Relaxed structures: P63/mmc MoTe2(0001) on P-3m1 Pr2O3(0001)

9 cells of MoTe2(0001) on 7 of Pr2O3(0001), with [1-210] along [5-4-10]; the film is strained by −3.5% and −3.5% in the plane and +2.9% along its normal. The learned potential PET-MAD placed the film on the substrate, for up to three pairs of terminations. DFT then relaxed up to 6 Å on each side of the interface, with the rest of the substrate held and the rest of the film rigid, and the same atoms of each slab alone.

The interface (36 Mo, 63 O, 42 Pr and 72 Te atoms), relaxed in r2SCAN+rVV10:
213
Lattice="-1.9409 10.0852 0 -7.7636 -6.7234 0 0 0 60.48" pbc="T T F"
O -7.764 -4.485 7.669
O -5.823 -1.123 7.669
O -1.942 -1.123 7.669
O -7.764 2.239 7.669
O -3.883 2.239 7.669
O -5.823 5.6 7.669
O -1.942 5.6 7.669
Pr -7.766 -2.245 8.326
Pr -3.884 -2.245 8.326
Pr -5.825 1.116 8.326
Pr -1.943 1.116 8.326
Pr -7.766 4.478 8.326
Pr -3.884 4.478 8.326
Pr -1.943 7.84 8.326
O -7.761 -6.717 9.879
O -5.82 -3.355 9.879
O -7.761 0.006 9.879
O -3.879 0.006 9.879
O -5.82 3.368 9.879
O -1.938 3.368 9.879
O -3.879 6.73 9.879
Pr -7.766 -4.484 11.393
Pr -5.825 -1.122 11.393
Pr -1.943 -1.122 11.393
Pr -7.766 2.24 11.393
Pr -3.884 2.24 11.393
Pr -5.825 5.601 11.393
Pr -1.943 5.601 11.393
O -7.762 -2.24 12.076
O -3.88 -2.24 12.076
O -5.821 1.121 12.076
O -1.939 1.121 12.076
O -7.762 4.483 12.076
O -3.88 4.483 12.076
O -1.939 7.845 12.076
O -7.764 -4.482 13.868
O -5.823 -1.121 13.868
O -1.941 -1.121 13.868
O -7.764 2.241 13.868
O -3.882 2.241 13.868
O -5.823 5.603 13.868
O -1.941 5.603 13.868
Pr -7.764 -2.241 14.517
Pr -3.882 -2.241 14.517
Pr -5.823 1.121 14.517
Pr -1.941 1.121 14.517
Pr -7.764 4.482 14.517
Pr -3.882 4.482 14.517
Pr -1.941 7.844 14.517
O -5.823 -3.362 16.004
O -7.764 0 16.004
O -3.882 0 16.004
O 0 0 16.004
O -5.823 3.362 16.004
O -1.941 3.362 16.004
O -3.882 6.724 16.004
Pr -7.764 -4.482 17.491
Pr -5.823 -1.121 17.491
Pr -1.941 -1.121 17.491
Pr -7.764 2.241 17.491
Pr -3.882 2.241 17.491
Pr -5.823 5.603 17.491
Pr -1.941 5.603 17.491
O -7.764 -2.241 18.14
O -3.882 -2.241 18.14
O -5.823 1.121 18.14
O -1.941 1.121 18.14
O -7.764 4.482 18.14
O -3.882 4.482 18.14
O -1.941 7.844 18.14
O -7.763 -4.486 19.895
O -5.821 -1.118 19.91
O -1.945 -1.123 19.903
O -7.766 2.24 19.908
O -3.882 2.246 19.896
O -5.823 5.605 19.918
O -1.937 5.601 19.903
Pr -7.761 -2.25 20.556
Pr -3.882 -2.236 20.559
Pr -5.818 1.127 20.557
Pr -1.943 1.123 20.554
Pr -7.77 4.48 20.557
Pr -3.874 4.481 20.556
Pr -1.945 7.841 20.557
O -5.851 -3.369 22.033
O -3.874 0.04 22.038
O -0.027 -0.004 22.044
O -1.922 3.343 22.039
O -5.817 3.356 22.039
O -3.861 6.723 22.034
O -7.763 -0.006 22.062
Pr -5.818 5.592 23.513
Pr -7.771 -4.479 23.562
Pr -5.846 -1.121 23.561
Pr -1.929 -1.105 23.552
Pr -7.755 2.233 23.576
Pr -3.875 2.225 23.563
Pr -1.939 5.617 23.569
O -3.892 -2.242 24.118
O -7.775 -2.248 24.206
O -5.818 1.114 24.204
O -1.94 1.123 24.213
O -7.754 4.474 24.161
O -3.873 4.486 24.157
O -1.943 7.859 24.204
Te -6.006 -4.713 27.344
Te -6.625 -1.365 27.329
Te -0.828 -0.256 27.326
Te -4.052 0.873 27.326
Te -7.308 2.001 27.325
Te -1.476 3.108 27.324
Te -4.729 4.229 27.345
Te -2.124 6.447 27.33
Te -3.4 -2.502 27.353
Mo -7.3 -3.225 29.173
Mo -4.694 -0.995 29.176
Mo -7.941 0.121 29.158
Mo -2.116 1.241 29.167
Mo -5.364 2.357 29.169
Mo -8.596 3.492 29.168
Mo -2.776 4.591 29.173
Mo -6.007 5.726 29.192
Mo -3.401 7.957 29.176
Te -6.014 -4.727 31.018
Te -3.404 -2.49 31.021
Te -6.643 -1.362 31.008
Te -0.825 -0.251 31.011
Te -4.056 0.873 31.011
Te -7.304 1.989 31.004
Te -1.475 3.108 31.013
Te -4.714 4.221 31.018
Te -2.112 6.46 31.008
Te -7.295 -3.241 34.557
Te -4.707 -1 34.557
Te -7.942 0.121 34.557
Te -2.119 1.242 34.557
Te -5.354 2.362 34.557
Te -8.589 3.483 34.557
Te -2.766 4.603 34.557
Te -6.001 5.724 34.557
Te -3.413 7.965 34.557
Mo -6 -4.734 36.399
Mo -3.412 -2.493 36.399
Mo -6.647 -1.372 36.399
Mo -0.824 -0.252 36.399
Mo -4.059 0.869 36.399
Mo -7.294 1.99 36.399
Mo -1.471 3.11 36.399
Mo -4.706 4.231 36.399
Mo -2.118 6.472 36.399
Te -7.294 -3.24 38.242
Te -4.706 -0.999 38.242
Te -7.941 0.121 38.242
Te -2.119 1.242 38.242
Te -5.353 2.363 38.242
Te -8.588 3.483 38.242
Te -2.765 4.604 38.242
Te -6 5.724 38.242
Te -3.412 7.965 38.242
Te -6 -4.739 41.888
Te -3.412 -2.498 41.888
Te -6.647 -1.377 41.888
Te -0.824 -0.256 41.888
Te -4.059 0.864 41.888
Te -7.294 1.985 41.888
Te -1.471 3.105 41.888
Te -4.706 4.226 41.888
Te -2.118 6.467 41.888
Mo -7.294 -3.246 43.73
Mo -4.706 -1.005 43.73
Mo -7.941 0.116 43.73
Mo -2.119 1.236 43.73
Mo -5.353 2.357 43.73
Mo -8.588 3.477 43.73
Mo -2.765 4.598 43.73
Mo -6 5.718 43.73
Mo -3.412 7.96 43.73
Te -6 -4.739 45.572
Te -3.413 -2.497 45.572
Te -6.647 -1.377 45.572
Te -0.825 -0.256 45.572
Te -4.059 0.864 45.572
Te -7.294 1.985 45.572
Te -1.472 3.106 45.572
Te -4.706 4.226 45.572
Te -2.119 6.467 45.572
Te -7.3 -3.245 49.109
Te -4.712 -1.004 49.109
Te -7.947 0.117 49.109
Te -2.124 1.237 49.109
Te -5.359 2.358 49.109
Te -8.594 3.478 49.109
Te -2.771 4.599 49.109
Te -6.006 5.72 49.109
Te -3.418 7.961 49.109
Mo -6.006 -4.739 50.95
Mo -3.418 -2.497 50.95
Mo -6.653 -1.377 50.95
Mo -0.831 -0.256 50.95
Mo -4.065 0.864 50.95
Mo -7.3 1.985 50.95
Mo -1.478 3.106 50.95
Mo -4.712 4.226 50.95
Mo -2.124 6.467 50.95
Te -7.298 -3.243 52.786
Te -4.711 -1.002 52.786
Te -7.945 0.119 52.786
Te -2.123 1.239 52.786
Te -5.358 2.36 52.786
Te -8.592 3.48 52.786
Te -2.77 4.601 52.786
Te -6.005 5.721 52.786
Te -3.417 7.963 52.786

The strained slab of P63/mmc MoTe2(0001) alone (36 Mo and 72 Te atoms), relaxed in r2SCAN+rVV10:
108
Lattice="-1.9409 10.0852 0 -7.7636 -6.7234 0 0 0 40.32" pbc="T T F"
Te -6.007 -4.738 7.437
Te -3.419 -2.497 7.438
Te -6.654 -1.376 7.437
Te -0.831 -0.256 7.437
Te -4.067 0.865 7.437
Te -7.301 1.985 7.438
Te -1.478 3.106 7.437
Te -4.713 4.226 7.437
Te -2.124 6.467 7.437
Mo -7.303 -3.243 9.273
Mo -4.715 -1.002 9.274
Mo -7.95 0.119 9.274
Mo -2.127 1.239 9.273
Mo -5.362 2.36 9.274
Mo -8.597 3.48 9.274
Mo -2.774 4.601 9.273
Mo -6.009 5.721 9.274
Mo -3.421 7.963 9.273
Te -6.009 -4.738 11.115
Te -3.422 -2.497 11.115
Te -6.656 -1.377 11.115
Te -0.834 -0.255 11.115
Te -4.068 0.865 11.115
Te -7.303 1.986 11.115
Te -1.481 3.106 11.115
Te -4.715 4.226 11.115
Te -2.128 6.468 11.115
Te -7.299 -3.248 14.654
Te -4.711 -1.007 14.654
Te -7.946 0.113 14.654
Te -2.123 1.234 14.654
Te -5.358 2.354 14.654
Te -8.592 3.475 14.654
Te -2.77 4.596 14.654
Te -6.005 5.716 14.654
Te -3.417 7.957 14.654
Mo -6.004 -4.742 16.496
Mo -3.416 -2.501 16.496
Mo -6.651 -1.38 16.496
Mo -0.828 -0.259 16.496
Mo -4.063 0.861 16.496
Mo -7.298 1.982 16.496
Mo -1.475 3.102 16.496
Mo -4.71 4.223 16.496
Mo -2.122 6.464 16.496
Te -7.298 -3.248 18.339
Te -4.71 -1.007 18.339
Te -7.945 0.114 18.339
Te -2.122 1.234 18.339
Te -5.357 2.355 18.339
Te -8.592 3.475 18.339
Te -2.769 4.596 18.339
Te -6.004 5.717 18.339
Te -3.416 7.958 18.339
Te -6.003 -4.747 21.985
Te -3.415 -2.505 21.985
Te -6.65 -1.385 21.985
Te -0.828 -0.264 21.985
Te -4.062 0.856 21.985
Te -7.297 1.977 21.985
Te -1.474 3.098 21.985
Te -4.709 4.218 21.985
Te -2.122 6.459 21.985
Mo -7.298 -3.254 23.827
Mo -4.71 -1.013 23.827
Mo -7.945 0.108 23.827
Mo -2.122 1.228 23.827
Mo -5.357 2.349 23.827
Mo -8.592 3.47 23.827
Mo -2.769 4.59 23.827
Mo -6.004 5.711 23.827
Mo -3.416 7.952 23.827
Te -6.004 -4.746 25.669
Te -3.416 -2.505 25.669
Te -6.651 -1.384 25.669
Te -0.828 -0.264 25.669
Te -4.063 0.857 25.669
Te -7.298 1.977 25.669
Te -1.475 3.098 25.669
Te -4.71 4.218 25.669
Te -2.122 6.46 25.669
Te -7.303 -3.253 29.205
Te -4.716 -1.012 29.205
Te -7.95 0.109 29.205
Te -2.128 1.23 29.205
Te -5.362 2.35 29.205
Te -8.597 3.471 29.205
Te -2.775 4.591 29.205
Te -6.01 5.712 29.205
Te -3.422 7.953 29.205
Mo -6.01 -4.746 31.047
Mo -3.422 -2.505 31.047
Mo -6.657 -1.384 31.047
Mo -0.834 -0.264 31.047
Mo -4.069 0.857 31.047
Mo -7.304 1.977 31.047
Mo -1.481 3.098 31.047
Mo -4.716 4.218 31.047
Mo -2.128 6.46 31.047
Te -7.302 -3.251 32.883
Te -4.714 -1.01 32.883
Te -7.949 0.111 32.883
Te -2.127 1.231 32.883
Te -5.361 2.352 32.883
Te -8.596 3.473 32.883
Te -2.773 4.593 32.883
Te -6.008 5.714 32.883
Te -3.42 7.955 32.883
